Relaxed point defects in SiGeZn4O8 (F-43m)

Each is one defect in a periodic cell, named by the atoms that it adds and removes. Nearby atoms may have rearranged, and its site needn't be the most stable one. Unless it was free, the lattice is the bulk crystal's, which may come from another functional.

One interstitial H atom (Ge6HO48Si6Zn24, charge +1), loosely relaxed in r2SCAN:
85
Lattice="8.2375 -4.1187 4.1187 8.2375 4.1187 -4.1187 4.1187 8.2375 4.1187" pbc="T T T"
O 9.248 3.147 -3.144
Ge 10.344 6.254 -2.103
O 7.352 2.939 -1.051
Zn 9.485 3.383 -1.106
Zn 7.215 5.164 -1.054
O 11.382 7.24 -1.056
Zn 11.338 9.285 -1.065
H 8.334 1.702 -0.953
O 11.455 3.157 -0.986
O 9.282 5.293 -1.034
O 9.022 0.94 -0.908
Si 4.152 4.117 -0.028
Si 12.4 4.131 -0.002
O 9.289 3.096 0.944
O 5.122 3.153 0.925
O 13.346 3.156 0.949
O 11.41 5.078 0.938
Zn 13.431 9.285 0.945
O 7.244 0.905 1
O 15.558 0.94 0.986
O 3.098 1.035 1.021
Zn 5.153 1.039 1.037
O 11.325 1.029 0.967
Zn 13.416 1.04 1.027
Zn 7.229 3.076 1.027
Zn 15.469 3.088 1.041
O 7.237 5.137 0.987
O 15.461 5.165 1.029
Zn 11.339 7.19 1.01
O 13.397 7.238 1.034
O 9.223 7.296 0.951
O 11.365 9.247 1.013
Zn 9.281 5.187 1.061
Ge 10.304 2.063 2.007
Ge 6.204 6.175 2.011
Ge 10.307 10.269 2.02
Ge 14.427 6.191 2.055
O 9.276 1.039 3.043
O 5.178 5.148 3.042
O 7.227 7.207 3.047
Zn 15.52 9.303 3.044
O 7.231 -1.049 3.094
Zn 9.301 -1.039 3.075
O 11.42 -0.958 3.131
O 13.369 0.941 3.124
Zn 7.209 1.024 3.097
Zn 5.195 3.084 3.069
O 11.34 3.072 3.053
Zn 13.412 3.092 3.05
O 7.296 3.157 3.14
O 15.527 3.174 3.142
O 9.206 5.071 3.146
Zn 11.329 5.118 3.073
O 17.456 5.095 3.142
O 13.396 5.156 3.076
Zn 9.283 7.199 3.063
Zn 17.528 7.186 3.072
O 15.428 7.259 3.082
O 17.547 9.245 3.094
Zn 7.22 9.284 3.059
O 9.287 9.263 3.08
O 5.107 0.976 3.155
O 11.362 7.203 3.175
Si 8.253 4.11 4.108
Si 16.494 4.129 4.1
Si 4.151 8.23 4.117
Si 12.266 8.107 4.208
O 11.427 0.961 5.048
O 9.291 -0.983 5.112
Zn 9.291 1.068 5.117
Zn 11.341 3.069 5.137
O 13.403 3.08 5.108
O 9.214 3.16 5.075
O 7.285 5.081 5.076
O 11.35 5.128 5.145
O 15.536 5.095 5.062
Zn 7.253 7.189 5.086
O 9.288 7.192 5.146
O 13.32 7.227 5.092
Zn 15.463 7.202 5.141
O 17.536 7.212 5.139
Zn 13.423 5.122 5.15
Ge 10.326 6.16 6.177
O 11.434 3.145 7.279
O 13.347 5.069 7.278

One interstitial H atom (Ge13HO104Si13Zn52, charge -1), loosely relaxed in r2SCAN:
183
Lattice="12.3562 0 -4.1187 4.1187 -12.3562 0 0 4.1187 -12.3562" pbc="T T T"
O 15.51 -7.269 -15.508
O 13.275 -5.073 -15.525
O 13.362 -1.005 -15.47
Zn 13.384 -7.187 -15.427
Zn 11.32 -1.015 -15.432
O 11.338 1.061 -15.43
Ge 10.271 -6.161 -14.429
Ge 10.311 2.092 -14.393
Zn 7.187 -7.187 -13.392
O 9.252 -7.202 -13.396
Zn 15.446 -7.167 -13.381
O 11.3 -5.136 -13.389
Zn 13.352 -5.136 -13.406
Zn 11.289 -3.064 -13.399
O 13.343 -3.06 -13.409
O 7.196 -1.03 -13.406
Zn 9.27 -1.023 -13.379
Zn 7.205 1.055 -13.381
O 9.282 1.055 -13.366
Zn 5.157 3.086 -13.416
O 11.339 3.118 -13.366
O 13.319 -7.257 -13.318
O 7.263 -5.074 -13.321
O 9.181 -3.152 -13.323
O 11.389 -0.946 -13.307
O 5.072 0.965 -13.346
O 7.274 3.179 -13.314
Si 12.36 -8.222 -12.361
Si 8.226 -4.116 -12.36
Si 4.108 0.004 -12.391
Si 12.343 0.021 -12.352
Si 4.116 -8.232 -12.345
O 13.316 -9.183 -11.397
O 11.4 -7.258 -11.406
O 9.186 -5.076 -11.398
O 7.262 -3.157 -11.399
O 3.054 -3.067 -11.352
Zn 5.136 -3.063 -11.355
O 5.072 -0.95 -11.431
O 13.3 -0.939 -11.389
O 3.145 0.959 -11.431
O 11.387 0.979 -11.385
Zn 3.084 3.077 -11.355
O 5.162 3.074 -11.362
O 0.963 3.166 -11.388
Zn 15.442 -9.247 -11.294
O 7.201 -7.198 -11.321
Zn 9.279 -7.202 -11.346
O 15.459 -7.197 -11.329
Zn 11.309 -5.152 -11.319
Zn 3.047 -5.149 -11.337
O 5.136 -5.141 -11.31
O 13.383 -5.138 -11.327
O 11.31 -3.087 -11.331
Zn 13.362 -3.06 -11.326
Zn 7.191 -1.048 -11.333
O 9.258 -1.03 -11.326
O 7.217 1.015 -11.342
Zn 9.279 1.046 -11.315
Zn 1.033 1.057 -11.321
Ge 6.173 -6.172 -10.279
Ge 14.424 -6.171 -10.303
Ge 10.278 -2.067 -10.29
Ge 2.026 -2.038 -10.319
Ge 6.183 2.047 -10.322
Zn 5.173 -9.256 -9.261
O 7.32 -9.274 -9.291
O 11.335 -9.285 -9.289
Zn 13.369 -9.291 -9.273
O 9.268 -7.328 -9.282
O 5.142 -7.203 -9.253
Zn 11.338 -7.204 -9.294
O 13.391 -7.204 -9.27
Zn 9.254 -5.178 -9.266
O 3.064 -5.02 -9.277
O 5.016 -3.079 -9.283
Zn 7.167 -3.098 -9.273
O 9.249 -3.098 -9.267
O 3.061 -1.006 -9.295
Zn 5.146 -1.022 -9.297
O 11.317 -1.038 -9.266
Zn 3.073 1.026 -9.303
O 5.155 1.012 -9.295
Zn 11.299 1.013 -9.266
O 7.202 -5.144 -9.247
O 11.381 -5.076 -9.203
O 13.305 -3.152 -9.203
O 7.266 -0.979 -9.207
O 9.181 0.937 -9.202
O 0.95 0.975 -9.195
O 15.427 -9.275 -9.147
Si 8.317 -8.328 -8.337
Si 4.016 -4.023 -8.331
Si 12.342 -4.113 -8.245
Si 8.226 -0.024 -8.241
O 7.39 -7.416 -7.414
O 4.935 -4.947 -7.407
O 9.263 -9.279 -7.336
O 13.302 -5.077 -7.285
O 11.38 -3.158 -7.28
O 3.068 -3.07 -7.334
O 9.188 -0.979 -7.277
O 7.271 0.935 -7.277
Zn 11.318 -9.289 -7.204
O 13.351 -9.284 -7.193
O 5.138 -9.243 -7.207
Zn 5.202 -7.162 -7.175
O 11.293 -7.204 -7.214
Zn 13.348 -7.201 -7.192
Zn 7.148 -5.172 -7.152
O 9.229 -5.144 -7.215
O 7.195 -3.101 -7.216
Zn 9.252 -3.094 -7.185
Zn 3.056 -1.001 -7.214
O 5.134 -1.042 -7.214
Zn 11.307 -1.049 -7.193
Zn 5.157 1.011 -7.213
O 11.295 1.006 -7.188
O 3.078 1.052 -7.214
Ge 6.165 -10.275 -6.178
Ge 14.386 -10.311 -6.166
H 6.177 -6.175 -6.184
Ge 10.255 -6.175 -6.182
Ge 6.164 -2.079 -6.182
Zn 11.291 -11.323 -5.159
Zn 9.242 -9.264 -5.183
Zn 7.148 -7.166 -5.204
O 9.227 -7.207 -5.154
Zn 5.172 -5.206 -5.198
O 3.09 -5.136 -5.153
O 11.297 -5.144 -5.159
Zn 13.37 -5.149 -5.177
Zn 3.082 -3.083 -5.186
O 5.131 -3.108 -5.155
Zn 11.327 -3.067 -5.153
O 13.379 -3.082 -5.159
Zn 1.032 -1.03 -5.162
O 7.19 -1.039 -5.153
O 13.354 -11.332 -5.133
O 15.412 -9.278 -5.133
O 7.195 -9.247 -5.144
O 11.358 -9.196 -5.083
O 13.274 -7.267 -5.078
O 3.145 -0.955 -5.086
Zn 9.274 -1.017 -5.145
O 11.398 -0.948 -5.076
O 1.021 1.042 -5.146
O 5.063 0.966 -5.085
O 4.934 -7.398 -4.955
O 7.387 -4.937 -4.954
O 9.264 -3.075 -5.033
Si 12.314 -8.231 -4.123
Si 4.104 0.005 -4.121
Si 4.015 -8.322 -4.03
Si 8.313 -4.02 -4.033
O 7.263 -11.39 -3.16
O 11.358 -7.265 -3.163
O 5.068 -0.958 -3.167
Zn 5.137 -11.335 -3.066
O 11.309 -11.315 -3.091
O 5.013 -9.27 -3.079
Zn 7.161 -9.259 -3.092
O 9.239 -9.256 -3.1
O 3.062 -7.324 -3.086
O 7.195 -7.207 -3.118
Zn 9.243 -7.174 -3.1
Zn 3.074 -5.174 -3.108
O 5.132 -5.145 -3.117
O 9.26 -5.022 -3.086
O 3.081 -3.091 -3.108
Zn 5.165 -3.091 -3.108
O 7.315 -3.072 -3.084
O 1.018 -1.03 -3.096
Zn 7.196 -1.01 -3.078
O 9.276 -1 -3.067
Ge 6.166 -6.173 -2.09
Ge 2.059 -2.062 -2.077
O 5.136 -7.204 -1.053
Zn 5.137 -9.281 -1.008
Zn 3.052 -7.194 -1.03
O 3.142 -5.075 -0.99
O 3.083 -1.022 -1.048
O 5.079 -11.395 -0.948

One interstitial H atom (Ge13HO104Si13Zn52, atomic moments summing to 0.9 μB), relaxed in r2SCAN:
183
Lattice="12.3562 0 -4.1187 4.1187 -12.3562 0 0 4.1187 -12.3562" pbc="T T T"
O 15.513 -7.275 -15.511
O 13.303 -5.077 -15.517
O 13.378 -1.02 -15.453
Zn 13.39 -7.193 -15.435
Zn 11.322 -1.026 -15.432
O 11.334 1.043 -15.439
Ge 10.289 -6.171 -14.421
Ge 10.303 2.071 -14.407
Zn 7.194 -7.193 -13.389
O 9.26 -7.205 -13.392
Zn 15.43 -7.189 -13.392
O 11.316 -5.141 -13.386
Zn 13.374 -5.146 -13.398
Zn 11.309 -3.072 -13.395
O 13.369 -3.078 -13.392
O 7.204 -1.025 -13.395
Zn 9.274 -1.029 -13.383
O 9.275 1.04 -13.375
Zn 7.207 1.051 -13.384
Zn 5.158 3.085 -13.401
O 11.334 3.1 -13.377
O 13.317 -7.268 -13.317
O 7.27 -5.077 -13.32
O 9.192 -3.154 -13.319
O 11.394 -0.955 -13.312
O 5.079 0.963 -13.325
O 7.277 3.167 -13.316
Si 4.118 -8.236 -12.353
Si 12.358 -8.231 -12.357
Si 8.233 -4.117 -12.359
Si 4.115 0.002 -12.366
Si 12.353 0.007 -12.353
O 13.316 -9.194 -11.394
O 11.397 -7.269 -11.4
O 9.193 -5.079 -11.398
O 7.269 -3.157 -11.399
O 5.077 -0.957 -11.406
O 13.311 -0.955 -11.391
O 3.154 0.96 -11.405
O 11.393 0.966 -11.389
O 0.963 3.161 -11.394
Zn 15.434 -9.275 -11.309
O 7.206 -7.206 -11.322
Zn 9.278 -7.201 -11.335
O 15.447 -7.207 -11.326
Zn 3.069 -5.155 -11.325
Zn 11.316 -5.156 -11.319
O 5.142 -5.144 -11.32
O 13.385 -5.146 -11.325
O 3.075 -3.083 -11.335
Zn 5.143 -3.072 -11.336
O 11.32 -3.09 -11.328
Zn 13.378 -3.074 -11.32
Zn 7.194 -1.042 -11.328
O 9.262 -1.031 -11.324
Zn 1.038 1.044 -11.317
O 7.212 1.024 -11.33
Zn 9.275 1.039 -11.315
Zn 3.084 3.076 -11.338
O 5.154 3.084 -11.341
Ge 6.175 -6.176 -10.295
Ge 14.414 -6.177 -10.296
Ge 2.047 -2.054 -10.303
Ge 10.29 -2.063 -10.294
Ge 6.179 2.055 -10.305
Zn 5.165 -9.272 -9.278
O 11.33 -9.275 -9.274
Zn 13.382 -9.288 -9.27
O 5.143 -7.206 -9.264
Zn 11.325 -7.206 -9.287
O 13.387 -7.211 -9.266
Zn 9.272 -5.168 -9.279
O 7.207 -5.147 -9.264
Zn 7.193 -3.081 -9.285
O 9.261 -3.097 -9.267
O 3.08 -1.024 -9.275
Zn 5.152 -1.031 -9.285
O 11.324 -1.036 -9.264
Zn 3.082 1.027 -9.284
O 5.152 1.022 -9.276
Zn 11.311 1.023 -9.269
O 7.295 -9.233 -9.238
O 15.479 -9.232 -9.177
O 9.227 -7.299 -9.235
O 3.119 -5.056 -9.23
O 11.39 -5.081 -9.2
O 13.313 -3.157 -9.199
O 5.056 -3.127 -9.234
O 7.273 -0.968 -9.203
O 0.959 0.966 -9.195
O 9.193 0.951 -9.199
Si 8.278 -8.285 -8.285
Si 4.071 -4.074 -8.282
Si 12.351 -4.119 -8.239
Si 8.233 -0.01 -8.238
O 9.226 -9.235 -7.299
O 7.327 -7.34 -7.338
O 13.31 -5.081 -7.278
O 5.018 -5.024 -7.333
O 11.389 -3.159 -7.277
O 3.121 -3.125 -7.296
O 9.195 -0.969 -7.275
O 7.275 0.951 -7.276
O 5.144 -9.264 -7.209
Zn 11.321 -9.282 -7.203
O 13.373 -9.273 -7.201
Zn 5.147 -7.213 -7.213
O 11.31 -7.208 -7.213
Zn 13.371 -7.203 -7.195
Zn 7.2 -5.142 -7.212
O 9.253 -5.149 -7.212
O 7.204 -3.093 -7.214
Zn 9.271 -3.084 -7.199
Zn 3.069 -1.027 -7.204
O 5.141 -1.038 -7.211
Zn 11.316 -1.041 -7.196
O 3.087 1.036 -7.21
Zn 5.159 1.021 -7.205
O 11.318 1.021 -7.199
Ge 6.173 -10.295 -6.178
Ge 14.406 -10.302 -6.173
H 6.188 -6.181 -6.18
Ge 10.286 -6.176 -6.18
Ge 6.174 -2.064 -6.179
Zn 11.309 -11.322 -5.159
Zn 9.27 -9.278 -5.164
Zn 5.137 -5.154 -5.151
Zn 13.382 -5.154 -5.162
O 11.313 -5.145 -5.15
Zn 3.078 -3.078 -5.162
Zn 11.327 -3.073 -5.154
O 13.386 -3.088 -5.15
Zn 1.036 -1.036 -5.157
Zn 9.277 -1.03 -5.15
O 13.374 -11.329 -5.142
O 7.204 -9.263 -5.147
O 15.433 -9.27 -5.141
O 11.383 -9.197 -5.082
O 13.301 -7.271 -5.08
Zn 7.203 -7.211 -5.147
O 9.254 -7.209 -5.149
O 3.086 -5.145 -5.145
O 5.143 -3.096 -5.148
O 9.227 -3.125 -5.062
O 3.155 -0.96 -5.081
O 7.204 -1.035 -5.149
O 11.397 -0.956 -5.079
O 1.026 1.033 -5.145
O 5.074 0.961 -5.082
O 5.018 -7.332 -5.023
O 7.326 -5.017 -5.023
Si 4.07 -8.28 -4.074
Si 12.342 -8.234 -4.12
Si 8.277 -4.071 -4.076
Si 4.114 0.002 -4.118
O 7.274 -11.392 -3.156
O 11.383 -7.27 -3.159
O 5.078 -0.96 -3.161
Zn 5.153 -11.327 -3.073
O 11.322 -11.32 -3.092
Zn 7.191 -9.272 -3.08
O 9.259 -9.261 -3.094
O 5.055 -9.228 -3.124
O 3.118 -7.294 -3.127
O 7.204 -7.205 -3.095
Zn 9.269 -7.191 -3.082
Zn 3.069 -5.158 -3.077
O 5.139 -5.145 -3.096
O 9.226 -5.056 -3.126
O 3.089 -3.09 -3.094
Zn 5.16 -3.079 -3.082
O 7.294 -3.12 -3.125
O 1.026 -1.031 -3.091
Zn 7.201 -1.022 -3.078
O 9.272 -1.017 -3.079
Ge 6.172 -6.174 -2.066
Ge 2.06 -2.06 -2.065
O 5.08 -11.394 -0.955
Zn 5.145 -9.279 -1.026
Zn 3.067 -7.198 -1.032
O 5.141 -7.206 -1.04
O 3.152 -5.078 -0.968
O 3.09 -1.025 -1.038
